Relaxed point defects in Ba3Sc2O5Cu2Se2 (I4/mmm)

Each is one defect in a periodic cell, named by the atoms that it adds and removes. Nearby atoms may have rearranged, and its site needn't be the most stable one. Unless it was free, the lattice is the bulk crystal's, which may come from another functional.

Cu in place of one Se atom (Ba27Cu19O45Sc18Se17, charge -2, atomic moments summing to 0.6 μB), loosely relaxed in r2SCAN:
126
Lattice="12.5265 0 0 0 12.5265 0 6.2632 6.2632 13.9269" pbc="T T T"
O 12.524 0.004 -0.001
Ba 10.47 2.057 0.046
O 4.176 4.175 0.017
O 8.338 4.189 0.001
O 4.191 8.336 0
O 8.353 8.352 0.015
Ba 2.06 10.468 0.046
Ba 10.473 10.474 0.049
Ba 2.054 2.055 0.054
Sc 4.165 4.164 2.005
Sc 8.352 4.174 1.984
Sc 12.53 4.186 1.967
Sc 12.523 8.337 1.965
Sc 4.174 8.352 1.984
Sc 8.362 8.361 2.004
Sc 4.188 12.529 1.967
Sc 8.338 12.523 1.965
O 12.528 2.126 2.136
O 12.53 10.399 2.129
O 2.127 12.525 2.132
O 10.399 12.527 2.133
Sc 12.528 12.524 2.093
O 8.33 2.088 2.23
O 10.439 4.194 2.231
O 2.089 8.328 2.227
O 4.196 10.438 2.227
O 4.18 2.085 2.27
O 2.086 4.179 2.269
O 6.262 4.176 2.27
O 4.177 6.261 2.27
O 8.351 6.265 2.269
O 12.528 6.262 2.297
O 6.266 8.349 2.269
O 10.442 8.346 2.267
O 8.348 10.441 2.264
O 6.263 12.527 2.295
Ba 2.039 2.039 4.011
Ba 6.262 2.072 3.995
Ba 10.447 2.077 3.971
Ba 2.073 6.26 3.995
Ba 6.262 6.262 3.983
Ba 10.455 6.264 3.989
Ba 2.08 10.446 3.972
Ba 6.266 10.455 3.986
Ba 10.484 10.485 4.004
Cu 12.519 12.516 5.143
Se 8.347 8.345 5.541
Se 12.511 4.145 5.63
Se 4.181 4.18 5.562
Se 8.352 4.18 5.574
Se 4.18 8.351 5.572
Se 12.526 8.385 5.623
Se 4.152 12.512 5.626
Se 8.382 12.527 5.624
Cu 12.508 6.276 6.947
Cu 12.569 10.778 6.906
Cu 6.274 12.508 6.946
Cu 14.254 12.48 6.911
Cu 10.772 12.568 6.905
Cu 12.469 14.25 6.905
Cu 10.412 4.148 6.994
Cu 6.276 4.175 6.974
Cu 14.623 4.194 6.961
Cu 4.177 6.276 6.973
Cu 8.376 6.279 6.975
Cu 10.405 8.3 6.967
Cu 6.281 8.381 6.97
Cu 14.615 8.391 6.979
Cu 4.156 10.413 6.988
Cu 8.298 10.404 6.967
Cu 4.196 14.622 6.965
Cu 8.4 14.614 6.983
Se 10.418 10.418 8.316
Se 14.622 14.621 8.328
Se 6.27 6.272 8.365
Se 10.431 6.254 8.4
Se 14.621 6.266 8.371
Se 6.254 10.431 8.4
Se 6.269 14.621 8.374
Se 14.658 10.399 8.461
Se 10.399 14.658 8.47
Ba 12.526 8.364 9.927
Ba 8.364 12.525 9.929
Ba 12.525 12.525 9.937
Ba 16.689 12.534 9.926
Ba 12.533 16.688 9.926
Ba 16.711 8.34 9.976
Ba 8.352 8.351 9.971
Ba 8.34 16.713 9.979
Ba 16.704 16.703 9.961
O 12.53 6.264 11.615
O 6.263 12.529 11.615
O 8.36 6.267 11.695
O 16.697 6.259 11.686
O 14.61 8.347 11.689
O 6.267 8.36 11.69
O 10.446 8.356 11.664
O 8.356 10.446 11.666
O 12.523 10.438 11.681
O 16.706 10.446 11.69
O 10.437 12.523 11.682
O 14.615 12.53 11.681
O 8.347 14.611 11.692
O 12.531 14.616 11.681
O 16.697 14.612 11.66
O 6.259 16.697 11.691
O 10.446 16.706 11.693
O 14.611 16.697 11.661
Sc 10.455 6.266 11.937
Sc 14.604 6.26 11.936
Sc 14.619 10.436 11.938
Sc 6.265 10.454 11.936
Sc 6.259 14.603 11.937
Sc 10.435 14.62 11.937
Sc 6.266 6.265 11.977
Sc 10.436 10.435 11.96
Sc 14.618 14.618 11.958
O 10.516 6.281 13.912
Ba 12.536 8.362 13.923
O 6.278 10.512 13.911
Ba 8.363 12.535 13.922
Ba 12.526 12.527 13.924
Ba 16.691 12.518 13.92
O 18.771 14.538 13.91
Ba 12.519 16.691 13.921
O 14.542 18.774 13.91

Cu in place of one Se atom (Ba27Cu19O45Sc18Se17, charge -4, atomic moments summing to 0.6 μB), loosely relaxed in r2SCAN:
126
Lattice="12.5265 0 0 0 12.5265 0 6.2632 6.2632 13.9269" pbc="T T T"
O 12.523 0.003 0.005
Ba 2.053 2.054 0.063
Ba 10.47 2.056 0.052
Ba 2.06 10.466 0.057
Ba 10.473 10.474 0.057
Sc 4.17 4.169 1.985
Sc 8.347 4.177 1.961
Sc 12.533 4.194 1.966
Sc 4.175 8.349 1.966
Sc 12.519 8.33 1.964
Sc 8.355 8.354 1.987
Sc 4.193 12.532 1.966
Sc 8.33 12.518 1.964
O 12.53 2.136 2.103
O 12.525 10.391 2.103
O 2.135 12.527 2.105
O 10.389 12.521 2.101
Sc 12.528 12.525 2.123
O 4.2 2.091 2.241
O 8.315 2.089 2.191
O 2.092 4.199 2.237
O 10.435 4.211 2.193
O 2.089 8.317 2.189
O 10.434 8.326 2.24
O 4.207 10.435 2.19
O 8.327 10.433 2.234
O 6.263 4.182 2.271
O 4.184 6.261 2.273
O 8.342 6.262 2.272
O 12.528 6.263 2.31
O 6.263 8.341 2.273
O 6.261 12.524 2.309
Ba 2.049 2.049 4.029
Ba 6.267 2.077 4.002
Ba 10.449 2.075 3.964
Ba 2.079 6.27 4.001
Ba 6.263 6.261 3.978
Ba 10.448 6.258 4
Ba 6.256 10.445 3.997
Ba 2.071 10.455 3.986
Ba 10.475 10.475 4.021
Cu 12.531 12.538 5.079
Se 4.179 4.179 5.578
Se 8.361 4.172 5.61
Se 12.519 4.204 5.608
Se 8.349 8.348 5.572
Se 12.527 8.338 5.61
Se 4.178 8.359 5.598
Se 4.202 12.514 5.61
Se 8.327 12.521 5.602
Cu 12.567 10.781 6.724
Cu 14.272 12.47 6.739
Cu 10.732 12.608 6.681
Cu 12.405 14.3 6.708
Cu 12.509 6.277 6.947
Cu 6.272 12.508 6.948
Cu 10.463 4.009 7.009
Cu 6.265 4.191 6.984
Cu 14.597 4.164 6.985
Cu 4.186 6.27 6.976
Cu 8.342 6.28 6.992
Cu 10.444 8.347 7.008
Cu 6.278 8.35 6.988
Cu 14.589 8.525 6.995
Cu 8.351 10.442 7.007
Cu 4.023 10.452 7.011
Cu 4.168 14.597 6.984
Cu 8.543 14.577 7.001
Se 10.419 6.239 8.388
Se 6.26 6.264 8.399
Se 14.63 6.283 8.367
Se 6.244 10.418 8.388
Se 10.395 10.388 8.421
Se 6.288 14.627 8.368
Se 14.659 14.654 8.414
Se 14.693 10.373 8.627
Se 10.381 14.686 8.642
Ba 12.533 12.526 9.821
Ba 12.521 8.352 9.92
Ba 8.354 12.516 9.924
Ba 16.702 12.538 9.918
Ba 12.543 16.701 9.922
Ba 8.35 8.346 9.98
Ba 16.721 8.33 9.994
Ba 8.332 16.72 9.997
Ba 16.705 16.702 9.97
O 12.529 6.263 11.609
O 6.263 12.526 11.609
O 8.362 6.266 11.715
O 16.696 6.255 11.707
O 14.611 8.337 11.718
O 6.27 8.358 11.711
O 10.446 8.351 11.676
O 8.354 10.443 11.679
O 12.525 10.438 11.664
O 16.717 10.444 11.72
O 10.441 12.522 11.666
O 14.617 12.531 11.666
O 8.339 14.609 11.724
O 12.534 14.615 11.667
O 16.702 14.611 11.673
O 6.258 16.693 11.711
O 10.447 16.715 11.726
O 14.612 16.699 11.675
Sc 10.457 6.267 11.944
Sc 14.602 6.258 11.94
Sc 10.442 10.439 11.925
Sc 14.621 10.436 11.898
Sc 6.269 10.454 11.941
Sc 6.259 14.599 11.943
Sc 10.438 14.62 11.9
Sc 14.616 14.614 11.928
Sc 6.267 6.261 11.991
O 10.539 6.29 13.913
Ba 12.538 8.368 13.911
O 6.286 10.535 13.912
O 10.455 10.452 13.923
O 14.586 10.466 13.906
Ba 8.371 12.536 13.911
Ba 12.525 12.527 13.853
Ba 16.685 12.514 13.911
O 18.761 14.514 13.911
O 10.474 14.579 13.91
O 14.601 14.599 13.924
Ba 12.517 16.683 13.912
O 14.517 18.766 13.91

Cu in place of one Ba atom (Ba26Cu19O45Sc18Se18, charge -1), relaxed in r2SCAN:
126
Lattice="12.5265 0 0 0 12.5265 0 6.2632 6.2632 13.9269" pbc="T T T"
Ba 2.076 6.261 0
Ba 6.262 6.262 0.137
Sc 4.161 4.174 1.965
Sc 8.366 4.174 1.963
Sc 12.526 4.17 1.96
Sc 4.161 8.351 1.964
Sc 8.367 8.351 1.964
Sc 12.527 8.356 1.963
Sc 4.177 12.525 1.954
Sc 8.351 12.526 1.955
Sc 12.526 12.526 1.954
O 4.179 2.09 2.232
O 8.351 2.091 2.23
O 12.528 2.088 2.23
O 6.264 4.182 2.217
O 12.527 6.262 2.218
O 6.264 8.343 2.216
O 4.18 10.435 2.233
O 8.351 10.435 2.229
O 12.527 10.439 2.231
O 2.092 12.526 2.228
O 10.436 12.525 2.23
O 2.082 4.177 2.256
O 10.446 4.178 2.255
O 4.178 6.263 2.255
O 8.352 6.262 2.253
O 2.082 8.347 2.259
O 10.446 8.347 2.257
O 6.264 12.525 2.257
Ba 2.091 2.085 3.964
Ba 6.264 2.08 3.965
Ba 10.438 2.086 3.961
Ba 2.078 6.261 3.975
Ba 6.263 6.261 3.982
Ba 10.45 6.261 3.972
Ba 2.092 10.442 3.962
Ba 6.263 10.446 3.962
Ba 10.438 10.444 3.962
Se 4.186 4.183 5.548
Se 8.345 4.182 5.54
Se 4.184 8.344 5.543
Se 8.344 8.342 5.528
Se 12.524 12.525 5.484
Se 12.524 4.164 5.578
Se 12.522 8.371 5.571
Se 4.165 12.521 5.585
Se 8.374 12.519 5.571
Cu 12.509 6.277 6.948
Cu 6.28 12.512 6.944
Cu 10.405 4.139 6.979
Cu 14.632 4.135 6.985
Cu 6.279 4.174 6.965
Cu 4.171 6.274 6.966
Cu 8.389 6.28 6.965
Cu 6.28 8.394 6.961
Cu 10.403 8.394 6.972
Cu 14.611 8.397 6.97
Cu 4.125 10.4 6.985
Cu 8.392 10.401 6.968
Cu 12.539 10.548 7.022
Cu 10.553 12.541 7.025
Cu 14.498 12.53 7.008
Cu 12.529 14.499 7.007
Cu 4.132 14.635 6.977
Cu 8.398 14.614 6.965
Se 6.273 6.276 8.345
Se 14.611 6.268 8.348
Se 6.267 14.608 8.346
Se 10.443 6.264 8.362
Se 10.456 10.447 8.372
Se 14.594 10.446 8.385
Se 6.261 10.451 8.359
Se 10.458 14.612 8.38
Se 14.594 14.603 8.381
Ba 8.352 8.367 9.934
Ba 12.526 8.39 9.929
Ba 16.7 8.362 9.931
Ba 8.416 12.526 9.91
Ba 16.638 12.527 9.908
Ba 8.35 16.688 9.93
Ba 12.527 16.662 9.928
Ba 16.701 16.69 9.928
Cu 12.524 12.51 11.043
O 8.342 6.264 11.65
O 12.526 6.263 11.637
O 16.708 6.263 11.646
O 14.646 8.347 11.648
O 6.262 12.526 11.633
O 10.608 12.524 11.572
O 14.442 12.522 11.569
O 10.403 16.702 11.647
O 14.647 16.701 11.648
O 10.402 8.348 11.651
O 6.262 8.366 11.657
O 8.366 10.481 11.66
O 16.686 10.481 11.657
O 8.366 14.571 11.659
O 16.685 14.57 11.657
O 6.261 16.687 11.655
Sc 6.261 6.262 11.914
Sc 10.44 6.261 11.911
Sc 14.612 6.261 11.912
O 12.525 10.26 11.881
Sc 10.476 10.444 11.916
Sc 14.574 10.443 11.913
Sc 6.262 10.465 11.911
Sc 6.262 14.587 11.913
Sc 10.477 14.605 11.914
Sc 14.572 14.603 11.913
O 12.525 14.784 11.882
O 6.261 6.262 13.897
O 10.442 6.261 13.898
O 14.612 6.263 13.899
Ba 8.354 8.36 13.883
Ba 12.526 8.364 13.896
Ba 16.698 8.362 13.879
O 6.262 10.446 13.901
O 10.381 10.473 13.913
O 14.671 10.474 13.91
Ba 16.713 12.525 13.921
O 6.262 14.605 13.903
O 10.38 14.578 13.911
O 14.673 14.575 13.91
Ba 8.353 16.691 13.881
Ba 12.528 16.687 13.895
Ba 16.698 16.69 13.877

Cu in place of one Sc atom (Ba27Cu19O45Sc17Se18, charge -2), loosely relaxed in r2SCAN:
126
Lattice="12.5265 0 0 0 12.5265 0 6.2632 6.2632 13.9269" pbc="T T T"
Ba 6.264 2.1 0.002
O 4.192 4.191 0.011
O 8.333 4.192 0.011
Ba 2.101 6.263 0.002
Ba 6.263 6.263 0.008
Ba 10.424 6.262 0
O 4.193 8.332 0.011
O 8.334 8.333 0.01
Ba 6.262 10.424 0
Ba 1.986 1.984 0.127
Ba 10.541 1.986 0.126
Ba 1.984 10.543 0.126
Ba 10.543 10.542 0.125
Sc 4.17 4.169 1.991
Sc 8.354 4.169 1.992
Sc 12.526 4.203 1.987
Sc 12.526 8.318 1.986
Sc 4.17 8.353 1.992
Sc 8.354 8.353 1.992
Sc 4.206 12.525 1.987
Sc 8.321 12.526 1.986
Cu 12.529 12.531 2.005
O 12.528 2.198 2.205
O 12.528 10.324 2.203
O 2.201 12.524 2.205
O 10.327 12.525 2.203
O 4.194 2.099 2.273
O 8.332 2.099 2.273
O 2.1 4.193 2.273
O 6.262 4.182 2.286
O 10.425 4.193 2.27
O 4.184 6.261 2.285
O 8.342 6.261 2.285
O 12.527 6.26 2.349
O 2.1 8.329 2.27
O 6.263 8.34 2.284
O 10.426 8.33 2.268
O 4.194 10.424 2.268
O 8.332 10.425 2.269
O 6.263 12.525 2.349
Ba 2.008 2.008 3.91
Ba 10.52 2.008 3.906
Ba 2.009 10.515 3.907
Ba 10.517 10.514 3.903
Ba 6.26 2.093 3.994
Ba 2.094 6.262 3.995
Ba 6.262 6.262 3.984
Ba 10.432 6.264 3.989
Ba 6.261 10.43 3.989
Se 4.165 4.163 5.574
Se 8.361 4.167 5.562
Se 12.517 4.171 5.591
Se 4.168 8.362 5.562
Se 8.361 8.358 5.552
Se 12.523 8.356 5.572
Se 4.172 12.517 5.591
Se 8.358 12.519 5.571
Se 12.522 12.52 5.718
Cu 6.279 4.184 6.969
Cu 10.41 4.173 6.97
Cu 14.609 4.174 6.97
Cu 4.183 6.278 6.967
Cu 8.367 6.275 6.976
Cu 12.508 6.28 6.969
Cu 6.278 8.372 6.974
Cu 10.427 8.377 6.96
Cu 14.609 8.393 6.965
Cu 4.171 10.409 6.973
Cu 8.375 10.422 6.961
Cu 12.514 10.391 6.996
Cu 6.282 12.509 6.969
Cu 10.392 12.518 6.998
Cu 14.635 12.528 7.006
Cu 4.173 14.607 6.973
Cu 8.391 14.607 6.964
Cu 12.522 14.63 7.002
Se 6.268 6.27 8.364
Se 10.435 6.27 8.375
Se 14.615 6.273 8.362
Se 6.271 10.436 8.377
Se 10.426 10.427 8.412
Se 14.624 10.433 8.405
Se 6.273 14.614 8.363
Se 10.432 14.627 8.406
Se 14.628 14.632 8.405
Ba 16.707 12.525 9.949
Ba 12.526 16.708 9.949
Ba 12.525 8.35 9.953
Ba 8.352 8.352 9.981
Ba 16.702 8.354 9.978
Ba 8.349 12.525 9.955
Ba 12.525 12.524 9.967
Ba 8.353 16.703 9.977
Ba 16.703 16.704 9.972
O 12.528 6.264 11.632
O 6.263 12.528 11.633
O 8.37 6.263 11.657
O 16.684 6.264 11.654
O 6.263 8.37 11.658
O 10.455 8.35 11.657
O 14.598 8.35 11.655
O 12.525 10.438 11.679
O 8.35 10.455 11.658
O 16.7 10.455 11.656
O 10.438 12.525 11.679
O 14.613 12.525 11.675
O 8.351 14.599 11.655
O 12.526 14.614 11.675
O 16.701 14.599 11.651
O 6.263 16.685 11.653
O 10.455 16.7 11.655
O 14.598 16.701 11.651
Sc 6.263 6.263 11.927
Sc 10.444 6.262 11.954
Sc 14.612 6.262 11.955
Sc 6.262 10.444 11.955
Sc 10.425 10.425 11.964
Sc 14.625 10.426 11.963
Sc 6.262 14.612 11.955
Sc 10.426 14.625 11.964
Sc 14.625 14.625 11.963
O 6.264 6.263 13.842
O 10.506 6.262 13.925
O 14.548 6.262 13.924
O 6.263 10.506 13.925
O 6.263 14.547 13.924

Cu in place of one Sc atom (Ba27Cu19O45Sc17Se18, charge -1, atomic moments summing to 1 μB), relaxed in r2SCAN:
126
Lattice="12.5265 0 0 0 12.5265 0 6.2632 6.2632 13.9269" pbc="T T T"
Ba 6.262 2.086 0.005
O 4.175 4.174 0.023
O 8.347 4.175 0.022
O 12.524 4.186 0.01
Ba 2.087 6.262 0.005
Ba 6.261 6.261 0.009
Ba 10.436 6.26 0.002
O 4.176 8.346 0.021
O 8.348 8.347 0.02
O 12.526 8.337 0.01
Ba 6.261 10.435 0.002
O 4.186 12.524 0.009
O 8.338 12.525 0.01
Ba 1.993 1.993 0.078
Ba 10.53 1.993 0.078
Ba 1.994 10.53 0.077
Ba 10.53 10.529 0.077
Sc 4.163 4.162 2
Sc 8.36 4.162 2
Sc 12.526 4.165 1.991
Sc 4.163 8.359 1.999
Sc 8.36 8.359 1.998
Sc 12.526 8.357 1.992
Sc 4.166 12.525 1.99
Sc 8.358 12.525 1.992
Cu 12.528 12.527 2.075
O 12.529 2.065 2.198
O 12.529 10.459 2.195
O 2.067 12.526 2.198
O 10.461 12.527 2.195
O 4.167 2.079 2.286
O 8.358 2.079 2.286
O 2.08 4.164 2.286
O 6.262 4.165 2.273
O 10.444 4.163 2.283
O 4.167 6.261 2.273
O 8.357 6.261 2.271
O 12.526 6.26 2.258
O 2.08 8.356 2.286
O 6.262 8.354 2.271
O 10.444 8.356 2.283
O 4.166 10.443 2.282
O 8.359 10.443 2.282
O 6.262 12.524 2.258
Ba 10.498 2.03 3.949
Ba 2.031 10.498 3.948
Ba 10.498 10.498 3.943
Ba 2.031 2.03 3.954
Ba 6.261 2.082 3.987
Ba 2.083 6.259 3.986
Ba 6.261 6.26 3.977
Ba 10.442 6.26 3.979
Ba 6.262 10.441 3.979
Se 8.357 8.354 5.544
Se 4.167 4.166 5.569
Se 8.356 4.168 5.554
Se 12.52 4.174 5.573
Se 4.169 8.356 5.555
Se 12.526 8.359 5.554
Se 4.176 12.519 5.573
Se 8.36 12.521 5.557
Se 12.533 12.53 5.695
Cu 10.431 8.383 6.949
Cu 6.278 4.183 6.963
Cu 10.413 4.175 6.965
Cu 14.608 4.177 6.972
Cu 4.182 6.277 6.963
Cu 8.365 6.274 6.971
Cu 12.508 6.282 6.968
Cu 6.278 8.371 6.97
Cu 14.608 8.386 6.962
Cu 4.173 10.412 6.968
Cu 8.38 10.422 6.953
Cu 12.521 10.395 6.993
Cu 6.283 12.508 6.968
Cu 10.396 12.524 6.995
Cu 14.658 12.542 7.013
Cu 4.175 14.606 6.974
Cu 8.386 14.607 6.962
Cu 12.538 14.651 7.011
Se 14.607 6.274 8.349
Se 6.273 14.608 8.348
Se 6.266 6.269 8.354
Se 10.439 6.273 8.356
Se 6.272 10.441 8.359
Se 10.436 10.437 8.391
Se 14.622 10.438 8.386
Se 10.438 14.624 8.387
Se 14.63 14.631 8.4
Ba 8.352 8.352 9.97
Ba 12.526 8.352 9.968
Ba 16.699 8.352 9.968
Ba 8.353 12.526 9.968
Ba 12.526 12.527 9.976
Ba 16.702 12.526 9.966
Ba 8.352 16.699 9.967
Ba 12.526 16.703 9.965
Ba 16.701 16.702 9.964
O 8.366 6.262 11.649
O 16.683 6.262 11.647
O 6.261 8.366 11.65
O 6.261 16.683 11.646
O 12.524 6.263 11.672
O 10.446 8.349 11.672
O 14.602 8.349 11.671
O 8.349 10.448 11.673
O 12.523 10.438 11.696
O 16.7 10.447 11.671
O 6.262 12.525 11.673
O 10.437 12.524 11.696
O 14.612 12.524 11.693
O 8.349 14.604 11.671
O 12.524 14.613 11.692
O 16.701 14.604 11.669
O 10.446 16.7 11.67
O 14.602 16.701 11.669
Sc 6.26 6.261 11.923
Sc 10.433 6.261 11.956
Sc 14.616 6.262 11.956
Sc 6.261 10.433 11.956
Sc 10.425 10.425 11.973
Sc 14.622 10.426 11.97
Sc 6.262 14.616 11.956
Sc 10.426 14.622 11.97
Sc 14.622 14.622 11.967
O 6.262 6.26 13.84

Sc in place of one O atom (Ba27Cu18O44Sc19Se18, charge +1), relaxed in r2SCAN:
126
Lattice="12.5265 0 0 0 12.5265 0 6.2632 6.2632 13.9269" pbc="T T T"
O 12.45 0.085 0.019
Ba 2.099 2.077 0.027
O 4.225 4.187 0.027
Ba 2.145 6.3 0
O 4.169 8.337 0.008
O 0.032 8.396 0.027
O 12.328 3.853 0.218
Sc 10.866 2.341 1.606
Sc 8.473 12.607 1.864
Sc 4.23 4.179 2.006
Sc 8.376 4.2 1.959
Sc 4.22 8.369 1.994
Sc 8.399 8.382 1.957
Sc 12.554 8.378 2.002
Sc 12.599 12.416 2.005
Sc 4.234 12.548 1.975
Sc 12.652 4.332 2.144
O 8.417 6.274 2.209
O 6.317 8.38 2.247
O 10.472 8.376 2.249
O 8.456 10.497 2.188
O 2.124 12.569 2.239
O 6.357 12.604 2.188
O 4.233 2.099 2.257
O 8.593 2.152 2.279
O 2.149 4.167 2.294
O 6.333 4.162 2.259
O 4.233 6.275 2.276
O 12.566 6.332 2.283
O 2.137 8.375 2.282
O 12.56 10.438 2.312
O 4.236 10.467 2.255
O 10.569 12.703 2.347
O 10.507 4.14 2.49
Ba 6.349 10.491 3.931
Ba 2.158 2.081 4.04
Ba 6.358 2.093 3.959
Ba 2.173 6.313 4.032
Ba 6.322 6.283 3.979
Ba 10.453 6.294 4.013
Ba 2.159 10.447 4.005
Ba 10.462 10.485 3.977
Ba 10.421 2.067 4.467
Se 8.419 8.38 5.523
Se 4.253 12.542 5.529
Se 4.241 4.168 5.565
Se 8.358 4.237 5.64
Se 12.596 4.208 5.587
Se 4.264 8.373 5.598
Se 12.568 8.36 5.575
Se 8.361 12.497 5.647
Se 12.611 12.507 5.628
Cu 4.138 6.24 6.945
Cu 14.679 8.374 6.942
Cu 4.106 10.499 6.942
Cu 6.295 4.123 6.998
Cu 14.697 4.141 6.985
Cu 10.496 4.28 6.997
Cu 12.418 6.284 6.973
Cu 8.313 6.365 6.997
Cu 6.41 8.344 6.956
Cu 10.487 8.38 6.969
Cu 8.302 10.394 6.982
Cu 12.409 10.413 6.959
Cu 10.494 12.392 7.007
Cu 6.28 12.521 6.99
Cu 14.763 12.535 6.996
Cu 4.18 14.603 6.962
Cu 8.226 14.641 7.029
Cu 12.582 14.627 7.015
Se 14.567 6.244 8.343
Se 6.232 10.434 8.349
Se 14.562 10.455 8.349
Se 10.404 14.593 8.302
Se 6.246 6.246 8.364
Se 10.376 6.291 8.405
Se 10.366 10.412 8.426
Se 6.231 14.57 8.43
Se 14.629 14.591 8.391
Ba 16.699 8.356 9.732
Ba 12.467 8.357 9.893
Ba 12.479 12.523 9.928
Ba 8.332 16.675 9.946
Ba 12.467 16.653 9.901
Ba 16.717 16.661 9.904
Ba 8.297 8.36 9.997
Ba 8.297 12.479 10.012
Ba 16.724 12.488 9.981
O 16.685 6.195 11.496
O 14.53 8.349 11.454
O 12.467 6.23 11.585
O 6.201 8.323 11.615
O 16.674 10.416 11.63
O 14.594 12.519 11.638
O 14.583 16.644 11.581
O 8.326 6.252 11.691
O 10.42 8.347 11.705
O 12.487 10.446 11.661
O 10.395 12.51 11.685
O 8.337 14.583 11.686
O 12.504 14.586 11.665
O 16.704 14.591 11.71
O 6.261 16.685 11.714
O 10.401 16.681 11.678
Sc 14.509 6.16 11.76
O 8.29 10.404 11.832
Sc 6.265 6.237 11.927
Sc 10.417 6.253 11.926
Sc 14.551 10.47 11.869
O 6.239 12.463 11.866
Sc 10.435 14.602 11.946
Sc 14.596 14.592 11.91
Sc 10.412 10.43 11.974
Sc 6.264 14.592 11.98
Sc 6.191 10.352 12.119
Ba 16.335 8.097 13.128
Ba 16.69 16.655 13.849
O 14.557 18.715 13.792
O 10.465 6.261 13.916
Ba 12.483 8.348 13.871
O 14.623 10.403 13.875
Ba 12.537 12.536 13.92
Ba 16.684 12.529 13.911
O 14.631 14.617 13.899
Ba 8.402 16.686 13.899
Ba 12.554 16.718 13.921

Sc in place of one O atom (Ba27Cu18O44Sc19Se18, charge +3), loosely relaxed in r2SCAN:
126
Lattice="12.5265 0 0 0 12.5265 0 6.2632 6.2632 13.9269" pbc="T T T"
Sc 8.295 4.237 1.939
Sc 12.618 4.322 1.911
Sc 12.539 8.348 1.949
Sc 12.62 12.372 1.907
Sc 8.294 12.457 1.936
Sc 4.18 4.162 1.957
Sc 4.187 8.348 1.965
Sc 8.37 8.348 1.96
Sc 4.18 12.535 1.955
O 4.187 2.085 2.249
O 2.074 4.119 2.245
O 6.294 4.131 2.235
O 10.494 4.068 2.208
O 4.188 6.247 2.246
O 8.392 6.235 2.233
O 2.1 8.347 2.241
O 4.188 10.449 2.244
O 8.39 10.459 2.233
O 2.075 12.576 2.243
O 6.293 12.563 2.231
O 10.494 12.623 2.197
Sc 10.468 2.082 2.259
O 12.525 6.277 2.263
O 6.286 8.347 2.251
O 10.45 8.348 2.257
O 12.527 10.418 2.263
O 8.525 2.082 2.466
Ba 2.083 2.082 4.008
Ba 6.255 2.083 3.996
Ba 2.127 6.28 3.994
Ba 6.253 6.274 3.983
Ba 10.454 6.251 3.972
Ba 2.127 10.42 3.989
Ba 6.252 10.425 3.979
Ba 10.455 10.45 3.971
Ba 10.406 14.617 5.092
Se 4.175 4.154 5.533
Se 12.525 8.349 5.522
Se 8.393 8.35 5.504
Se 4.175 12.542 5.537
Se 4.205 8.347 5.622
Se 12.579 4.24 5.681
Se 8.283 4.26 5.699
Se 8.284 12.444 5.703
Se 12.582 12.462 5.692
Cu 10.455 8.349 6.935
Cu 14.589 8.379 6.95
Cu 6.147 4.131 7.016
Cu 14.704 4.133 7.003
Cu 10.44 4.515 7.031
Cu 4.184 6.191 6.956
Cu 8.417 6.394 7.008
Cu 12.487 6.37 6.993
Cu 6.379 8.376 6.967
Cu 8.41 10.308 7.002
Cu 12.485 10.321 6.995
Cu 4.184 10.499 6.955
Cu 10.448 12.206 7.044
Cu 6.155 12.556 7.011
Cu 14.704 12.555 7.004
Cu 4.183 14.609 6.959
Cu 12.836 14.636 7.044
Cu 8.034 14.631 7.057
Se 14.61 6.258 8.348
Se 10.445 14.617 8.251
Se 6.283 6.262 8.354
Se 6.281 10.448 8.364
Se 14.61 10.447 8.361
Se 10.45 6.363 8.489
Se 10.448 10.34 8.481
Se 6.171 14.611 8.487
Se 14.708 14.611 8.477
Ba 16.71 8.347 9.741
Ba 12.561 8.349 9.944
Ba 8.371 12.537 9.911
Ba 12.528 12.533 9.918
Ba 8.37 16.69 9.91
Ba 12.529 16.694 9.92
Ba 16.702 16.731 9.949
Ba 8.337 8.35 9.955
Ba 16.703 12.497 9.951
O 8.368 6.251 11.646
O 16.71 6.275 11.625
O 6.257 8.349 11.623
O 14.637 8.349 11.607
O 8.368 10.448 11.649
O 16.71 10.423 11.627
O 6.278 12.529 11.649
O 12.534 14.613 11.648
O 6.277 16.695 11.647
O 12.532 6.257 11.66
O 10.452 8.35 11.709
O 12.533 10.442 11.66
O 10.449 12.532 11.655
O 14.615 12.522 11.683
O 8.368 14.613 11.663
O 16.705 14.612 11.699
O 10.449 16.693 11.657
O 14.616 16.702 11.683
Sc 6.312 6.224 11.878
Sc 14.584 6.236 11.896
Sc 10.449 6.255 11.909
Sc 10.45 10.444 11.91
Sc 6.312 10.474 11.881
Sc 14.584 10.462 11.897
Sc 6.273 14.612 11.908
Sc 10.457 14.612 11.914
Sc 14.615 14.612 11.921
Ba 16.715 8.348 13.261
Ba 12.483 8.349 13.834
Ba 8.396 8.35 13.824
Ba 8.407 12.563 13.839
Ba 16.7 12.552 13.829
Ba 8.407 16.659 13.837
Ba 16.699 16.671 13.829
O 6.296 6.249 13.877
O 10.444 6.252 13.904
O 14.622 6.315 13.9
O 6.293 10.446 13.881
O 10.445 10.447 13.905
O 14.625 10.381 13.901
Ba 12.509 12.548 13.874
O 6.275 14.611 13.9
O 10.462 14.611 13.906
O 14.615 14.61 13.912
Ba 12.507 16.675 13.873
